Relaxed structures: P63/mmc Cr2AlC(0001) on P-3m1 Nd2O2S(0001)

13 cells of Cr2AlC(0001) on 7 of Nd2O2S(0001), with [2-750] along [5-4-10]; the film is strained by +2.8% and +2.8% in the plane and −2.4% along its normal. The learned potential PET-MAD placed the film on the substrate, for up to three pairs of terminations. DFT then relaxed up to 6 Å on each side of the interface, with the rest of the substrate held and the rest of the film rigid, and the same atoms of each slab alone.

The interface (26 Al, 26 C, 52 Cr, 42 Nd, 42 O and 21 S atoms), relaxed in r2SCAN+rVV10:
209
Lattice="-1.9788 10.2821 0 -7.9152 -6.8547 0 0 0 44.8" pbc="T T F"
O -7.92 -4.573 6.721
O -5.941 -1.145 6.721
O -1.983 -1.145 6.721
O -7.92 2.282 6.721
O -3.962 2.282 6.721
O -5.941 5.71 6.721
O -1.983 5.71 6.721
Nd -7.921 -2.288 7.319
Nd -3.963 -2.288 7.319
Nd -5.942 1.14 7.319
Nd -1.984 1.14 7.319
Nd -7.921 4.567 7.319
Nd -3.963 4.567 7.319
Nd -1.984 7.994 7.319
S -5.94 -3.426 9.312
S -7.919 0.002 9.312
S -3.961 0.002 9.312
S -0.004 0.002 9.312
S -5.94 3.429 9.312
S -1.983 3.429 9.312
S -3.961 6.856 9.312
Nd -7.922 -4.573 11.29
Nd -5.943 -1.145 11.29
Nd -1.986 -1.145 11.29
Nd -7.922 2.282 11.29
Nd -3.965 2.282 11.29
Nd -5.943 5.709 11.29
Nd -1.986 5.709 11.29
O -7.915 -2.285 11.964
O -3.958 -2.285 11.964
O -5.936 1.143 11.964
O -1.979 1.143 11.964
O -7.915 4.57 11.964
O -3.958 4.57 11.964
O -1.979 7.997 11.964
O -7.915 -4.57 13.721
O -5.936 -1.142 13.721
O -1.979 -1.142 13.721
O -7.915 2.285 13.721
O -3.958 2.285 13.721
O -5.936 5.712 13.721
O -1.979 5.712 13.721
Nd -7.915 -2.285 14.337
Nd -3.958 -2.285 14.337
Nd -5.936 1.143 14.337
Nd -1.979 1.143 14.337
Nd -7.915 4.57 14.337
Nd -3.958 4.57 14.337
Nd -1.979 7.997 14.337
S -5.936 -3.427 16.247
S -7.915 0 16.247
S -3.958 0 16.247
S 0 0 16.247
S -5.936 3.427 16.247
S -1.979 3.427 16.247
S -3.958 6.855 16.247
Nd -7.915 -4.57 18.156
Nd -5.936 -1.142 18.156
Nd -1.979 -1.142 18.156
Nd -7.915 2.285 18.156
Nd -3.958 2.285 18.156
Nd -5.936 5.712 18.156
Nd -1.979 5.712 18.156
O -7.915 -2.285 18.772
O -3.958 -2.285 18.772
O -5.936 1.143 18.772
O -1.979 1.143 18.772
O -7.915 4.57 18.772
O -3.958 4.57 18.772
O -1.979 7.997 18.772
O -7.915 -4.57 20.529
O -5.936 -1.142 20.529
O -1.979 -1.142 20.529
O -7.915 2.285 20.529
O -3.958 2.285 20.529
O -5.936 5.712 20.529
O -1.979 5.712 20.529
Nd -7.919 -2.286 21.147
Nd -3.957 -2.285 21.136
Nd -5.943 1.144 21.148
Nd -1.978 1.146 21.147
Nd -7.913 4.564 21.148
Nd -3.955 4.567 21.147
Nd -1.975 8.002 21.148
S -1.979 3.427 22.951
S -5.86 -3.46 23.069
S -7.883 0.048 23.09
S -4.023 -0.049 23.07
S -9.868 3.377 23.09
S -5.994 3.43 23.09
S -3.968 6.937 23.069
Nd -7.87 -4.604 24.846
Nd -4.011 2.263 24.848
Nd -1.973 5.77 24.845
Nd -6.001 -1.242 24.963
Nd -2.033 -1.035 24.966
Nd -5.819 5.707 24.963
Nd -7.917 2.285 25.191
O -8.068 -2.403 25.389
O -2.004 1.336 25.391
O -3.778 4.497 25.39
O -5.963 0.972 25.878
O -7.758 4.629 25.875
O -2.113 8.101 25.877
O -3.955 -2.286 26.077
Cr -8.271 -2.62 27.335
Cr -2.09 1.613 27.338
Cr -3.488 4.429 27.336
Cr -6.976 -5.466 27.548
Cr -1.675 6.968 27.55
Cr -5.335 -2.918 27.574
Cr -3.812 -0.777 27.578
Cr -6.664 -0.148 27.595
Cr -5.195 1.913 27.55
Cr -6.435 4.575 27.591
Cr -4.699 7.114 27.576
Cr -2.723 9.268 27.593
Cr -7.912 2.279 27.971
C -1.978 3.426 28.177
C -6.977 -3.662 28.379
C -8.227 -1.009 28.429
C -0.713 0.773 28.427
C -3.636 1.017 28.387
C -4.906 3.655 28.424
C -3.231 6.066 28.385
C -2.396 -1.572 28.614
C -5.355 -1.296 28.614
C -6.094 6.286 28.609
C -6.532 1.316 28.835
C -9.438 1.569 28.835
C -7.768 3.961 28.829
Cr -0.63 2.52 29.387
Cr -3.435 2.718 29.39
Cr -1.865 5.044 29.391
Cr -6.897 -2.033 29.516
Cr -2.264 0.133 29.518
Cr -4.688 5.321 29.518
Cr -5.66 -4.59 29.631
Cr -5.097 0.345 29.631
Cr -3.087 7.666 29.63
Cr -3.957 -2.286 29.693
Cr -8.094 0.495 29.729
Cr -6.272 3.023 29.725
Cr -9.373 3.336 29.723
Al -8.402 -2.712 31.591
Al -2.096 1.78 31.59
Al -3.341 4.351 31.591
Al -7.197 -5.284 31.659
Al -5.522 -2.968 31.667
Al -3.759 -0.593 31.665
Al -6.658 -0.399 31.674
Al -4.93 2.016 31.661
Al -7.911 2.284 31.699
Al -6.22 4.706 31.674
Al -1.719 6.682 31.66
Al -4.562 6.977 31.666
Al -2.941 9.388 31.674
Cr -5.629 -4.658 33.703
Cr -3.955 -2.285 33.703
Cr -6.847 -2.022 33.703
Cr -2.28 0.088 33.703
Cr -5.173 0.351 33.703
Cr -8.064 0.615 33.703
Cr -0.606 2.46 33.703
Cr -3.498 2.724 33.703
Cr -6.39 2.988 33.703
Cr -9.282 3.251 33.703
Cr -1.824 5.097 33.703
Cr -4.716 5.36 33.703
Cr -3.041 7.733 33.703
C -7 -3.691 34.756
C -2.434 -1.582 34.756
C -5.326 -1.318 34.756
C -8.218 -1.054 34.756
C -0.76 0.791 34.756
C -3.652 1.055 34.756
C -6.544 1.318 34.756
C -9.436 1.582 34.756
C -1.977 3.428 34.756
C -4.869 3.691 34.756
C -7.761 3.955 34.756
C -3.195 6.064 34.756
C -6.087 6.328 34.756
Cr -7.152 -5.361 35.779
Cr -5.478 -2.988 35.779
Cr -8.37 -2.724 35.779
Cr -3.803 -0.615 35.779
Cr -6.695 -0.352 35.779
Cr -2.129 1.758 35.779
Cr -5.021 2.021 35.779
Cr -7.913 2.285 35.779
Cr -3.347 4.394 35.779
Cr -6.239 4.658 35.779
Cr -1.672 6.767 35.779
Cr -4.564 7.03 35.779
Cr -2.89 9.403 35.779
Al -5.633 -4.653 37.905
Al -3.959 -2.28 37.905
Al -6.851 -2.017 37.905
Al -2.284 0.092 37.905
Al -5.177 0.356 37.905
Al -8.069 0.62 37.905
Al -0.61 2.465 37.905
Al -3.502 2.729 37.905
Al -6.394 2.993 37.905
Al -9.286 3.256 37.905
Al -1.828 5.102 37.905
Al -4.72 5.365 37.905
Al -3.046 7.738 37.905

The strained slab of P63/mmc Cr2AlC(0001) alone (26 Al, 26 C and 52 Cr atoms), relaxed in r2SCAN+rVV10:
104
Lattice="-1.9788 10.2821 0 -7.9152 -6.8547 0 0 0 24" pbc="T T F"
Cr -7.157 -5.36 6.837
Cr -5.483 -2.987 6.837
Cr -8.375 -2.724 6.837
Cr -3.808 -0.614 6.837
Cr -6.7 -0.351 6.837
Cr -2.134 1.758 6.837
Cr -5.026 2.022 6.837
Cr -7.918 2.286 6.837
Cr -3.352 4.395 6.837
Cr -6.244 4.658 6.837
Cr -1.677 6.768 6.837
Cr -4.569 7.031 6.837
Cr -2.895 9.404 6.837
C -7.006 -3.69 7.802
C -2.439 -1.581 7.802
C -5.331 -1.318 7.802
C -8.223 -1.054 7.802
C -0.765 0.792 7.802
C -3.657 1.055 7.802
C -6.549 1.319 7.802
C -9.441 1.583 7.802
C -1.983 3.428 7.802
C -4.875 3.692 7.802
C -7.767 3.955 7.802
C -3.2 6.064 7.802
C -6.092 6.328 7.802
Cr -5.636 -4.658 8.864
Cr -3.962 -2.285 8.864
Cr -6.854 -2.021 8.864
Cr -2.288 0.088 8.864
Cr -5.18 0.352 8.864
Cr -8.072 0.615 8.864
Cr -0.613 2.461 8.864
Cr -3.505 2.724 8.864
Cr -6.398 2.988 8.864
Cr -9.29 3.252 8.864
Cr -1.831 5.097 8.864
Cr -4.723 5.361 8.864
Cr -3.049 7.734 8.864
Al -7.158 -5.363 10.921
Al -5.483 -2.991 10.921
Al -8.375 -2.727 10.921
Al -3.809 -0.618 10.921
Al -6.701 -0.354 10.921
Al -2.135 1.755 10.921
Al -5.027 2.019 10.921
Al -7.919 2.282 10.921
Al -3.352 4.391 10.921
Al -6.244 4.655 10.921
Al -1.678 6.764 10.921
Al -4.57 7.028 10.921
Al -2.895 9.401 10.921
Cr -5.635 -4.66 12.974
Cr -3.961 -2.288 12.974
Cr -6.853 -2.024 12.974
Cr -2.287 0.085 12.974
Cr -5.179 0.349 12.974
Cr -8.071 0.613 12.974
Cr -0.612 2.458 12.974
Cr -3.504 2.722 12.974
Cr -6.397 2.985 12.974
Cr -9.289 3.249 12.974
Cr -1.83 5.094 12.974
Cr -4.722 5.358 12.974
Cr -3.048 7.731 12.974
C -7.007 -3.693 14.028
C -2.44 -1.584 14.028
C -5.332 -1.32 14.028
C -8.225 -1.057 14.028
C -0.766 0.789 14.028
C -3.658 1.052 14.028
C -6.55 1.316 14.028
C -9.442 1.58 14.028
C -1.984 3.425 14.028
C -4.876 3.689 14.028
C -7.768 3.953 14.028
C -3.201 6.062 14.028
C -6.094 6.325 14.028
Cr -7.158 -5.363 15.05
Cr -5.484 -2.99 15.05
Cr -8.376 -2.727 15.05
Cr -3.81 -0.618 15.05
Cr -6.702 -0.354 15.05
Cr -2.135 1.755 15.05
Cr -5.027 2.019 15.05
Cr -7.919 2.283 15.05
Cr -3.353 4.392 15.05
Cr -6.245 4.655 15.05
Cr -1.679 6.764 15.05
Cr -4.571 7.028 15.05
Cr -2.896 9.401 15.05
Al -5.64 -4.655 17.177
Al -3.965 -2.283 17.177
Al -6.857 -2.019 17.177
Al -2.291 0.09 17.177
Al -5.183 0.354 17.177
Al -8.075 0.617 17.177
Al -0.617 2.463 17.177
Al -3.509 2.727 17.177
Al -6.401 2.99 17.177
Al -9.293 3.254 17.177
Al -1.834 5.099 17.177
Al -4.726 5.363 17.177
Al -3.052 7.736 17.177

The interface (26 Al, 26 C, 52 Cr, 42 Nd, 42 O and 21 S atoms), relaxed in r2SCAN+rVV10:
209
Lattice="-1.9788 10.2821 0 -7.9152 -6.8547 0 0 0 44.8" pbc="T T F"
O -7.92 -4.573 6.604
O -5.941 -1.145 6.604
O -1.983 -1.145 6.604
O -7.92 2.282 6.604
O -3.962 2.282 6.604
O -5.941 5.71 6.604
O -1.983 5.71 6.604
Nd -7.921 -2.288 7.202
Nd -3.963 -2.288 7.202
Nd -5.942 1.14 7.202
Nd -1.984 1.14 7.202
Nd -7.921 4.567 7.202
Nd -3.963 4.567 7.202
Nd -1.984 7.994 7.202
S -5.94 -3.426 9.195
S -7.919 0.002 9.195
S -3.961 0.002 9.195
S -0.004 0.002 9.195
S -5.94 3.429 9.195
S -1.983 3.429 9.195
S -3.961 6.856 9.195
Nd -7.922 -4.573 11.174
Nd -5.943 -1.145 11.174
Nd -1.986 -1.145 11.174
Nd -7.922 2.282 11.174
Nd -3.965 2.282 11.174
Nd -5.943 5.709 11.174
Nd -1.986 5.709 11.174
O -7.915 -2.285 11.847
O -3.958 -2.285 11.847
O -5.936 1.143 11.847
O -1.979 1.143 11.847
O -7.915 4.57 11.847
O -3.958 4.57 11.847
O -1.979 7.997 11.847
O -7.915 -4.57 13.604
O -5.936 -1.142 13.604
O -1.979 -1.142 13.604
O -7.915 2.285 13.604
O -3.958 2.285 13.604
O -5.936 5.712 13.604
O -1.979 5.712 13.604
Nd -7.915 -2.285 14.22
Nd -3.958 -2.285 14.22
Nd -5.936 1.143 14.22
Nd -1.979 1.143 14.22
Nd -7.915 4.57 14.22
Nd -3.958 4.57 14.22
Nd -1.979 7.997 14.22
S -5.936 -3.427 16.13
S -7.915 0 16.13
S -3.958 0 16.13
S 0 0 16.13
S -5.936 3.427 16.13
S -1.979 3.427 16.13
S -3.958 6.855 16.13
Nd -7.915 -4.57 18.039
Nd -5.936 -1.142 18.039
Nd -1.979 -1.142 18.039
Nd -7.915 2.285 18.039
Nd -3.958 2.285 18.039
Nd -5.936 5.712 18.039
Nd -1.979 5.712 18.039
O -7.915 -2.285 18.655
O -3.958 -2.285 18.655
O -5.936 1.143 18.655
O -1.979 1.143 18.655
O -7.915 4.57 18.655
O -3.958 4.57 18.655
O -1.979 7.997 18.655
O -7.915 -4.57 20.413
O -5.936 -1.142 20.413
O -1.979 -1.142 20.413
O -7.915 2.285 20.413
O -3.958 2.285 20.413
O -5.936 5.712 20.413
O -1.979 5.712 20.413
Nd -7.91 -2.292 21.049
Nd -3.951 -2.283 21.03
Nd -1.977 1.141 21.018
Nd -5.939 1.15 21.034
Nd -7.91 4.568 21.03
Nd -3.954 4.571 21.046
Nd -1.97 8.011 21.024
S -3.977 0.024 22.945
S -1.954 3.341 22.883
S -9.849 3.449 22.916
S -3.928 6.959 22.92
S -5.801 -3.521 23.005
S -7.881 0.115 22.988
S -6.027 3.412 23.024
Nd -1.901 -1.002 24.732
Nd -7.919 -4.499 24.839
Nd -3.965 2.372 24.828
Nd -1.906 5.744 24.838
Nd -5.916 -1.231 24.882
Nd -5.704 5.76 24.908
O -7.894 -2.266 24.994
Nd -7.891 2.288 24.966
O -3.816 4.606 24.981
O -3.721 -2.032 25.825
O -5.395 0.893 25.924
O -2.162 0.999 25.869
O -9.205 3.808 25.95
O -2.395 7.985 25.867
Al -5.538 -4.123 27.637
Al -3.775 -1.925 27.642
Al -6.086 3.646 27.558
Al -2.088 0.742 27.672
Al -5.07 0.806 27.688
Al -9.045 3.788 27.707
Al -2.672 8.059 27.664
Al -7.836 0.823 27.763
Al -8.335 -3.788 27.867
Al -6.662 -1.606 27.885
Al -3.153 3.351 27.852
Al -1.584 5.502 27.93
Al -4.397 5.798 27.859
Cr -0.66 -0.407 29.648
Cr -3.573 -0.145 29.652
Cr -4.768 2.514 29.734
Cr -7.63 2.749 29.678
Cr -4.307 7.493 29.733
Cr -6.902 -4.871 29.767
Cr -5.225 -2.542 29.785
Cr -6.453 0.117 29.799
Cr -1.882 2.254 29.804
Cr -5.984 5.131 29.795
Cr -1.425 7.218 29.808
Cr -8.123 -2.25 29.874
Cr -3.095 4.864 29.89
C -2.185 -1.097 30.714
C -9.185 2.069 30.74
C -5.059 -0.85 30.777
C -0.511 1.246 30.768
C -3.411 1.513 30.761
C -6.283 1.793 30.777
C -4.635 4.161 30.837
C -7.516 4.414 30.771
C -2.952 6.557 30.849
C -5.824 6.807 30.805
C -6.738 -3.226 30.852
C -7.96 -0.571 30.867
C -1.729 3.892 30.897
Cr -5.378 -4.199 31.848
Cr -3.683 -1.789 31.813
Cr -2.035 0.536 31.794
Cr -4.902 0.823 31.814
Cr -7.812 1.125 31.834
Cr -6.155 3.446 31.823
Cr -9.037 3.704 31.792
Cr -2.796 8.245 31.816
Cr -8.268 -3.955 31.869
Cr -6.568 -1.543 31.871
Cr -3.27 3.168 31.868
Cr -1.572 5.59 31.898
Cr -4.483 5.859 31.868
Al -6.9 -4.889 33.896
Al -5.226 -2.516 33.896
Al -8.118 -2.253 33.896
Al -0.659 -0.407 33.896
Al -3.551 -0.144 33.896
Al -6.443 0.12 33.896
Al -1.877 2.229 33.896
Al -4.769 2.493 33.896
Al -7.661 2.757 33.896
Al -3.095 4.866 33.896
Al -5.987 5.129 33.896
Al -1.42 7.239 33.896
Al -4.312 7.502 33.896
Cr -5.377 -4.181 35.963
Cr -8.269 -3.917 35.963
Cr -3.702 -1.808 35.963
Cr -6.594 -1.545 35.963
Cr -2.028 0.565 35.963
Cr -4.92 0.828 35.963
Cr -7.812 1.092 35.963
Cr -3.246 3.201 35.963
Cr -6.138 3.465 35.963
Cr -9.03 3.728 35.963
Cr -1.571 5.574 35.963
Cr -4.463 5.838 35.963
Cr -2.789 8.21 35.963
C -6.747 -3.217 37.031
C -2.181 -1.108 37.031
C -5.073 -0.844 37.031
C -7.965 -0.58 37.031
C -0.506 1.265 37.031
C -3.399 1.529 37.031
C -6.291 1.793 37.031
C -9.183 2.056 37.031
C -1.724 3.902 37.031
C -4.616 4.165 37.031
C -7.508 4.429 37.031
C -2.942 6.538 37.031
C -5.834 6.802 37.031
Cr -6.898 -4.887 37.979
Cr -5.224 -2.514 37.979
Cr -8.116 -2.25 37.979
Cr -0.657 -0.405 37.979
Cr -3.549 -0.141 37.979
Cr -6.441 0.123 37.979
Cr -1.875 2.232 37.979
Cr -4.767 2.495 37.979
Cr -7.659 2.759 37.979
Cr -3.093 4.868 37.979
Cr -5.985 5.132 37.979
Cr -1.418 7.241 37.979
Cr -4.31 7.505 37.979

The strained slab of P63/mmc Cr2AlC(0001) alone (26 Al, 26 C and 52 Cr atoms), relaxed in r2SCAN+rVV10:
104
Lattice="-1.9788 10.2821 0 -7.9152 -6.8547 0 0 0 24" pbc="T T F"
Al -5.312 -4.144 6.916
Al -8.212 -3.88 6.92
Al -3.652 -1.771 6.918
Al -6.537 -1.51 6.917
Al -1.963 0.61 6.92
Al -4.857 0.869 6.917
Al -7.751 1.131 6.919
Al -3.186 3.23 6.92
Al -6.079 3.5 6.921
Al -8.969 3.763 6.917
Al -1.508 5.617 6.915
Al -4.4 5.882 6.914
Al -2.729 8.243 6.919
Cr -6.839 -4.853 8.962
Cr -5.164 -2.478 8.966
Cr -8.056 -2.215 8.964
Cr -0.598 -0.369 8.966
Cr -3.489 -0.105 8.965
Cr -6.381 0.158 8.965
Cr -9.273 0.423 8.966
Cr -1.815 2.266 8.969
Cr -4.708 2.529 8.967
Cr -7.6 2.794 8.967
Cr -3.032 4.903 8.96
Cr -5.924 5.167 8.962
Cr -4.251 7.542 8.964
C -6.686 -3.182 10
C -2.12 -1.071 10.002
C -5.011 -0.808 10.002
C -7.903 -0.543 10.001
C -0.445 1.3 10.003
C -3.338 1.564 10.004
C -6.23 1.829 10.003
C -9.122 2.093 10.004
C -1.664 3.938 10.001
C -4.555 4.202 9.999
C -7.447 4.465 10
C -2.881 6.575 10
C -5.773 6.838 10
Cr -5.315 -4.147 11.039
Cr -8.207 -3.881 11.04
Cr -3.641 -1.774 11.041
Cr -6.534 -1.51 11.04
Cr -1.967 0.6 11.043
Cr -4.86 0.864 11.042
Cr -7.751 1.128 11.042
Cr -3.185 3.238 11.041
Cr -6.077 3.502 11.041
Cr -8.969 3.765 11.042
Cr -1.511 5.609 11.039
Cr -4.402 5.872 11.038
Cr -2.729 8.245 11.042
Al -6.838 -4.852 13.094
Al -5.164 -2.48 13.094
Al -8.056 -2.216 13.094
Al -0.597 -0.37 13.094
Al -3.489 -0.107 13.094
Al -6.381 0.157 13.094
Al -9.273 0.421 13.094
Al -1.815 2.266 13.094
Al -4.707 2.53 13.094
Al -7.599 2.793 13.094
Al -3.033 4.902 13.094
Al -5.925 5.166 13.094
Al -4.25 7.539 13.094
Cr -5.315 -4.144 15.162
Cr -8.207 -3.881 15.162
Cr -3.64 -1.771 15.162
Cr -6.532 -1.508 15.162
Cr -1.966 0.601 15.162
Cr -4.858 0.865 15.162
Cr -7.75 1.129 15.162
Cr -3.184 3.238 15.162
Cr -6.076 3.501 15.162
Cr -8.968 3.765 15.162
Cr -1.509 5.611 15.162
Cr -4.401 5.874 15.162
Cr -2.727 8.247 15.162
C -6.685 -3.18 16.23
C -2.119 -1.071 16.23
C -5.011 -0.807 16.23
C -7.903 -0.544 16.23
C -0.444 1.302 16.23
C -3.337 1.566 16.23
C -6.229 1.829 16.23
C -9.121 2.093 16.23
C -1.662 3.938 16.23
C -4.554 4.202 16.23
C -7.446 4.466 16.23
C -2.88 6.575 16.23
C -5.772 6.838 16.23
Cr -6.836 -4.85 17.178
Cr -5.162 -2.477 17.178
Cr -8.054 -2.214 17.178
Cr -0.595 -0.368 17.178
Cr -3.487 -0.104 17.178
Cr -6.379 0.159 17.178
Cr -9.271 0.423 17.178
Cr -1.813 2.268 17.178
Cr -4.705 2.532 17.178
Cr -7.597 2.796 17.178
Cr -3.031 4.905 17.178
Cr -5.923 5.168 17.178
Cr -4.248 7.541 17.178
